Relaxed structures: R-3m Tl2O(0001) on P-3m1 BaMg2As2(0001)

7 cells of Tl2O(0001) on 4 of BaMg2As2(0001), with [1-540] along [11-20]; the film is strained by −3.8% and −3.8% in the plane and +3.5% along its normal. The learned potential PET-MAD placed the film on the substrate, for up to three pairs of terminations. DFT then relaxed up to 6 Å on each side of the interface, with the rest of the substrate held and the rest of the film rigid, and the same atoms of each slab alone.

The interface (24 As, 12 Ba, 24 Mg, 28 O and 56 Tl atoms), relaxed in r2SCAN+rVV10:
144
Lattice="8.9361 0 0 -4.468 7.7389 0 0 0 60.48" pbc="T T F"
Mg 2.23 1.292 6.774
Mg 6.698 1.292 6.774
Mg -0.004 5.161 6.774
Mg 4.464 5.161 6.774
As -0.003 2.58 7.351
As 4.465 2.58 7.351
As -2.237 6.449 7.351
As 2.231 6.449 7.351
Ba 0.002 0.005 9.548
Ba 4.47 0.005 9.548
Ba -2.232 3.874 9.548
Ba 2.236 3.874 9.548
As 2.234 1.29 11.654
As 6.702 1.29 11.654
As 0 5.159 11.654
As 4.468 5.159 11.654
Mg 0 2.58 12.452
Mg 4.468 2.58 12.452
Mg -2.234 6.449 12.452
Mg 2.234 6.449 12.452
Mg 2.234 1.29 14.349
Mg 6.702 1.29 14.349
Mg 0 5.159 14.349
Mg 4.468 5.159 14.349
As 0 2.58 15.148
As 4.468 2.58 15.148
As -2.234 6.449 15.148
As 2.234 6.449 15.148
Ba 0 0 17.265
Ba 4.468 0 17.265
Ba -2.234 3.869 17.265
Ba 2.234 3.869 17.265
As 2.234 1.29 19.383
As 6.702 1.29 19.383
As 0 5.159 19.383
As 4.468 5.159 19.383
Mg 0 2.58 20.181
Mg 4.468 2.58 20.181
Mg -2.234 6.449 20.181
Mg 2.234 6.449 20.181
Mg 2.234 1.29 22.078
Mg 6.702 1.29 22.078
Mg 0 5.159 22.078
Mg 4.468 5.159 22.078
As 0 2.58 22.877
As 4.468 2.58 22.877
As -2.234 6.449 22.877
As 2.234 6.449 22.877
Ba 4.473 0.002 24.991
Ba -2.233 3.878 24.99
Ba 2.248 3.869 24.995
Ba 4.468 7.734 24.996
As 6.7 1.303 27.121
As 0.021 5.165 27.145
As 2.224 1.294 27.163
As 4.473 5.16 27.21
Mg -0.02 2.594 27.787
Mg 4.466 2.555 27.827
Mg -2.2 6.452 27.808
Mg 2.239 6.481 27.825
Tl 0.976 0.711 30.762
Tl 4.206 1.853 30.785
Tl -1.504 2.966 30.781
Tl 1.669 4.014 30.751
Tl 4.856 5.144 30.771
Tl -0.92 6.245 30.774
Tl 2.303 7.323 30.79
O 6.143 1.418 32.202
O 2.962 0.427 32.251
O 0.949 5.891 32.268
O 0.382 2.564 32.363
O 3.568 3.626 32.364
O -2.126 4.756 32.4
O 4.137 7.002 32.398
Tl 8.015 1.114 33.901
Tl 2.278 2.189 33.9
Tl 5.486 3.295 33.892
Tl -0.242 4.409 33.914
Tl 2.903 5.499 33.89
Tl -2.816 6.64 33.874
Tl 0.371 7.734 33.857
Tl 2.877 0.315 37.357
Tl 6.068 1.42 37.357
Tl 0.324 2.526 37.357
Tl 3.515 3.631 37.357
Tl -2.229 4.737 37.357
Tl 0.962 5.843 37.357
Tl 4.154 6.948 37.357
O 7.984 1.054 38.922
O 2.24 2.159 38.922
O 5.431 3.265 38.922
O -0.313 4.37 38.922
O 2.878 5.476 38.922
O -2.867 6.581 38.922
O 0.325 7.687 38.922
Tl 0.96 0.684 40.479
Tl 4.152 1.79 40.479
Tl -1.593 2.895 40.479
Tl 1.598 4.001 40.479
Tl 4.79 5.106 40.479
Tl -0.955 6.212 40.479
Tl 2.237 7.318 40.479
Tl 2.877 0.317 43.932
Tl 6.068 1.422 43.932
Tl 0.324 2.528 43.932
Tl 3.515 3.633 43.932
Tl -2.229 4.739 43.932
Tl 0.962 5.844 43.932
Tl 4.154 6.95 43.932
O 7.985 1.055 45.487
O 2.24 2.16 45.487
O 5.432 3.266 45.487
O -0.313 4.372 45.487
O 2.879 5.477 45.487
O -2.866 6.583 45.487
O 0.325 7.688 45.487
Tl 0.961 0.686 47.051
Tl 4.152 1.791 47.051
Tl -1.593 2.897 47.051
Tl 1.599 4.003 47.051
Tl 4.79 5.108 47.051
Tl -0.954 6.214 47.051
Tl 2.237 7.319 47.051
Tl 7.986 1.058 50.575
Tl 2.241 2.163 50.575
Tl 5.432 3.269 50.575
Tl -0.312 4.374 50.575
Tl 2.879 5.48 50.575
Tl -2.865 6.585 50.575
Tl 0.326 7.691 50.575
O 0.965 0.685 52.142
O 4.156 1.791 52.142
O -1.588 2.896 52.142
O 1.603 4.002 52.142
O 4.795 5.107 52.142
O -0.95 6.213 52.142
O 2.241 7.318 52.142
Tl 2.878 0.32 53.692
Tl 6.07 1.425 53.692
Tl 0.325 2.531 53.692
Tl 3.516 3.636 53.692
Tl -2.228 4.742 53.692
Tl 0.963 5.848 53.692
Tl 4.155 6.953 53.692

The strained slab of R-3m Tl2O(0001) alone (28 O and 56 Tl atoms), relaxed in r2SCAN+rVV10:
84
Lattice="8.9361 0 0 -4.468 7.7389 0 0 0 36" pbc="T T F"
Tl 1.045 0.746 6.525
Tl 4.236 1.851 6.525
Tl -1.508 2.957 6.525
Tl 1.683 4.062 6.525
Tl 4.875 5.168 6.525
Tl -0.87 6.273 6.525
Tl 2.322 7.379 6.525
O 2.955 0.381 8.086
O 6.147 1.487 8.086
O 0.402 2.592 8.086
O 3.594 3.698 8.086
O -2.151 4.803 8.086
O 1.041 5.909 8.086
O 4.232 7.015 8.086
Tl 4.869 0.021 9.646
Tl 8.06 1.127 9.646
Tl 2.315 2.232 9.646
Tl 5.507 3.338 9.646
Tl -0.238 4.444 9.646
Tl 2.954 5.549 9.646
Tl -2.791 6.655 9.646
Tl 2.947 0.378 13.145
Tl 6.139 1.483 13.145
Tl 0.394 2.589 13.145
Tl 3.585 3.694 13.145
Tl -2.159 4.8 13.145
Tl 1.032 5.905 13.145
Tl 4.224 7.011 13.145
O 4.863 0.011 14.71
O 8.054 1.117 14.71
O 2.31 2.222 14.71
O 5.501 3.328 14.71
O -0.243 4.433 14.71
O 2.948 5.539 14.71
O -2.797 6.644 14.71
Tl 1.03 0.747 16.267
Tl 4.222 1.853 16.267
Tl -1.523 2.958 16.267
Tl 1.668 4.064 16.267
Tl 4.86 5.169 16.267
Tl -0.885 6.275 16.267
Tl 2.307 7.38 16.267
Tl 2.947 0.379 19.72
Tl 6.138 1.485 19.72
Tl 0.394 2.591 19.72
Tl 3.585 3.696 19.72
Tl -2.159 4.802 19.72
Tl 1.032 5.907 19.72
Tl 4.224 7.013 19.72
O 4.863 0.012 21.275
O 8.055 1.118 21.275
O 2.31 2.223 21.275
O 5.502 3.329 21.275
O -0.243 4.434 21.275
O 2.949 5.54 21.275
O -2.796 6.646 21.275
Tl 1.031 0.749 22.839
Tl 4.222 1.854 22.839
Tl -1.522 2.96 22.839
Tl 1.669 4.066 22.839
Tl 4.861 5.171 22.839
Tl -0.884 6.277 22.839
Tl 2.307 7.382 22.839
Tl 4.864 0.015 26.363
Tl 8.056 1.12 26.363
Tl 2.311 2.226 26.363
Tl 5.502 3.332 26.363
Tl -0.242 4.437 26.363
Tl 2.949 5.543 26.363
Tl -2.795 6.648 26.363
O 1.035 0.748 27.93
O 4.226 1.853 27.93
O -1.518 2.959 27.93
O 1.673 4.065 27.93
O 4.865 5.17 27.93
O -0.88 6.276 27.93
O 2.311 7.381 27.93
Tl 2.948 0.383 29.48
Tl 6.14 1.488 29.48
Tl 0.395 2.594 29.48
Tl 3.586 3.699 29.48
Tl -2.158 4.805 29.48
Tl 1.033 5.91 29.48
Tl 4.225 7.016 29.48

The interface (24 As, 12 Ba, 24 Mg, 28 O and 56 Tl atoms), relaxed in r2SCAN+rVV10:
144
Lattice="8.9361 0 0 -4.468 7.7389 0 0 0 60.48" pbc="T T F"
Mg 2.23 1.292 6.759
Mg 6.698 1.292 6.759
Mg -0.004 5.161 6.759
Mg 4.464 5.161 6.759
As -0.003 2.58 7.335
As 4.465 2.58 7.335
As -2.237 6.449 7.335
As 2.231 6.449 7.335
Ba 0.002 0.005 9.532
Ba 4.47 0.005 9.532
Ba -2.232 3.874 9.532
Ba 2.236 3.874 9.532
As 2.234 1.29 11.639
As 6.702 1.29 11.639
As 0 5.159 11.639
As 4.468 5.159 11.639
Mg 0 2.58 12.437
Mg 4.468 2.58 12.437
Mg -2.234 6.449 12.437
Mg 2.234 6.449 12.437
Mg 2.234 1.29 14.334
Mg 6.702 1.29 14.334
Mg 0 5.159 14.334
Mg 4.468 5.159 14.334
As 0 2.58 15.133
As 4.468 2.58 15.133
As -2.234 6.449 15.133
As 2.234 6.449 15.133
Ba 0 0 17.25
Ba 4.468 0 17.25
Ba -2.234 3.869 17.25
Ba 2.234 3.869 17.25
As 2.234 1.29 19.367
As 6.702 1.29 19.367
As 0 5.159 19.367
As 4.468 5.159 19.367
Mg 0 2.58 20.166
Mg 4.468 2.58 20.166
Mg -2.234 6.449 20.166
Mg 2.234 6.449 20.166
Mg 2.234 1.29 22.063
Mg 6.702 1.29 22.063
Mg 0 5.159 22.063
Mg 4.468 5.159 22.063
As 0 2.58 22.861
As 4.468 2.58 22.861
As -2.234 6.449 22.861
As 2.234 6.449 22.861
Ba 0.004 0.001 24.976
Ba -2.22 3.869 24.979
Ba 2.234 3.878 24.977
Ba -0.002 7.732 24.981
As 2.229 1.305 27.117
As 6.69 1.287 27.139
As 4.488 5.162 27.122
As 0.003 5.161 27.2
Mg -0.011 2.556 27.813
Mg 4.456 2.59 27.765
Mg 2.27 6.448 27.804
Mg -2.239 6.479 27.811
Tl 5.24 0.711 30.742
Tl 5.94 4.003 30.744
Tl 0.184 5.136 30.749
Tl -0.453 1.858 30.76
Tl 2.765 2.967 30.755
Tl 3.34 6.238 30.76
Tl -2.361 7.323 30.765
O 7.238 0.428 32.202
O 1.488 1.408 32.185
O 5.212 5.892 32.225
O 4.652 2.564 32.356
O -1.103 3.618 32.371
O 2.145 4.783 32.391
O -0.517 7.012 32.379
Tl -4.303 7.728 33.827
Tl 3.343 1.106 33.885
Tl 6.544 2.172 33.884
Tl 0.824 3.289 33.87
Tl 4.027 4.404 33.896
Tl -1.766 5.497 33.866
Tl 1.447 6.637 33.863
Tl 5.349 0.779 37.4
Tl -0.396 1.885 37.4
Tl 2.795 2.99 37.4
Tl 5.987 4.096 37.4
Tl 0.242 5.201 37.4
Tl 3.434 6.307 37.4
Tl -2.311 7.412 37.4
O 7.265 0.412 38.956
O 1.521 1.518 38.956
O 4.712 2.623 38.956
O -1.033 3.729 38.956
O 2.159 4.834 38.956
O 5.35 5.94 38.956
O -0.394 7.045 38.956
Tl 0.241 0.043 40.519
Tl 3.432 1.149 40.519
Tl 6.624 2.254 40.519
Tl 0.879 3.36 40.519
Tl 4.071 4.465 40.519
Tl -1.674 5.571 40.519
Tl 1.518 6.676 40.519
Tl 7.264 0.409 44.001
Tl 1.519 1.514 44.001
Tl 4.71 2.62 44.001
Tl -1.034 3.725 44.001
Tl 2.157 4.831 44.001
Tl 5.349 5.937 44.001
Tl -0.396 7.042 44.001
O 0.243 0.042 45.566
O 3.435 1.148 45.566
O 6.626 2.253 45.566
O 0.882 3.359 45.566
O 4.073 4.465 45.566
O -1.671 5.57 45.566
O 1.52 6.676 45.566
Tl 5.347 0.778 47.124
Tl -0.398 1.884 47.124
Tl 2.794 2.99 47.124
Tl 5.985 4.095 47.124
Tl 0.24 5.201 47.124
Tl 3.432 6.306 47.124
Tl -2.313 7.412 47.124
Tl 7.259 0.423 50.632
Tl 1.515 1.528 50.632
Tl 4.706 2.634 50.632
Tl -1.039 3.74 50.632
Tl 2.153 4.845 50.632
Tl 5.344 5.951 50.632
Tl -0.4 7.056 50.632
O 0.239 0.051 52.2
O 3.43 1.156 52.2
O 6.622 2.262 52.2
O 0.877 3.367 52.2
O 4.069 4.473 52.2
O -1.676 5.579 52.2
O 1.516 6.684 52.2
Tl 5.344 0.791 53.75
Tl -0.401 1.897 53.75
Tl 2.791 3.002 53.75
Tl 5.982 4.108 53.75
Tl 0.238 5.213 53.75
Tl 3.429 6.319 53.75
Tl -2.315 7.425 53.75

The strained slab of R-3m Tl2O(0001) alone (28 O and 56 Tl atoms), relaxed in r2SCAN+rVV10:
84
Lattice="8.9361 0 0 -4.468 7.7389 0 0 0 36" pbc="T T F"
Tl 5.321 0.71 6.494
Tl -0.424 1.815 6.494
Tl 2.768 2.921 6.494
Tl 5.959 4.027 6.494
Tl 0.215 5.132 6.494
Tl 3.406 6.238 6.494
Tl -2.339 7.343 6.494
O 7.235 0.35 8.056
O 1.49 1.456 8.056
O 4.682 2.561 8.056
O -1.063 3.667 8.056
O 2.128 4.772 8.056
O 5.32 5.878 8.056
O -0.425 6.983 8.056
Tl 3.395 1.083 9.614
Tl 6.586 2.189 9.614
Tl 0.842 3.294 9.614
Tl 4.033 4.4 9.614
Tl -1.712 5.505 9.614
Tl 1.48 6.611 9.614
Tl -4.265 7.716 9.614
Tl 5.319 0.715 13.139
Tl -0.425 1.821 13.139
Tl 2.766 2.926 13.139
Tl 5.957 4.032 13.139
Tl 0.213 5.138 13.139
Tl 3.404 6.243 13.139
Tl -2.34 7.349 13.139
O 7.236 0.348 14.694
O 1.491 1.454 14.694
O 4.683 2.559 14.694
O -1.062 3.665 14.694
O 2.129 4.771 14.694
O 5.321 5.876 14.694
O -0.424 6.982 14.694
Tl 3.403 1.085 16.258
Tl 6.594 2.19 16.258
Tl 0.85 3.296 16.258
Tl 4.041 4.401 16.258
Tl -1.703 5.507 16.258
Tl 1.488 6.612 16.258
Tl -4.257 7.718 16.258
Tl 7.234 0.345 19.74
Tl 1.49 1.451 19.74
Tl 4.681 2.556 19.74
Tl -1.064 3.662 19.74
Tl 2.128 4.767 19.74
Tl 5.319 5.873 19.74
Tl -0.425 6.978 19.74
O 3.405 1.084 21.305
O 6.597 2.189 21.305
O 0.852 3.295 21.305
O 4.044 4.401 21.305
O -1.701 5.506 21.305
O 1.49 6.612 21.305
O -4.254 7.717 21.305
Tl 5.317 0.715 22.862
Tl -0.427 1.82 22.862
Tl 2.764 2.926 22.862
Tl 5.955 4.031 22.862
Tl 0.211 5.137 22.862
Tl 3.402 6.242 22.862
Tl -2.342 7.348 22.862
Tl 7.23 0.359 26.37
Tl 1.485 1.465 26.37
Tl 4.677 2.57 26.37
Tl -1.068 3.676 26.37
Tl 2.123 4.781 26.37
Tl 5.315 5.887 26.37
Tl -0.43 6.992 26.37
O 3.401 1.093 27.939
O 6.593 2.198 27.939
O 0.848 3.304 27.939
O 4.039 4.409 27.939
O -1.705 5.515 27.939
O 1.486 6.62 27.939
O -4.258 7.726 27.939
Tl 5.315 0.728 29.489
Tl -0.43 1.833 29.489
Tl 2.761 2.939 29.489
Tl 5.953 4.044 29.489
Tl 0.208 5.15 29.489
Tl 3.4 6.255 29.489
Tl -2.345 7.361 29.489
